Relaxed crystal structures

Zn2SeS (R3m), relaxed in HSE06:
{"group": "R3m", "cell": {"a": 3.933, "c": 19.284}, "sites": [["Zn", "3a", 0, 0, 0], ["Zn", "3a", 0, 0, 0.4927], ["S", "3a", 0, 0, 0.1217], ["Se", "3a", 0, 0, 0.6208]]}
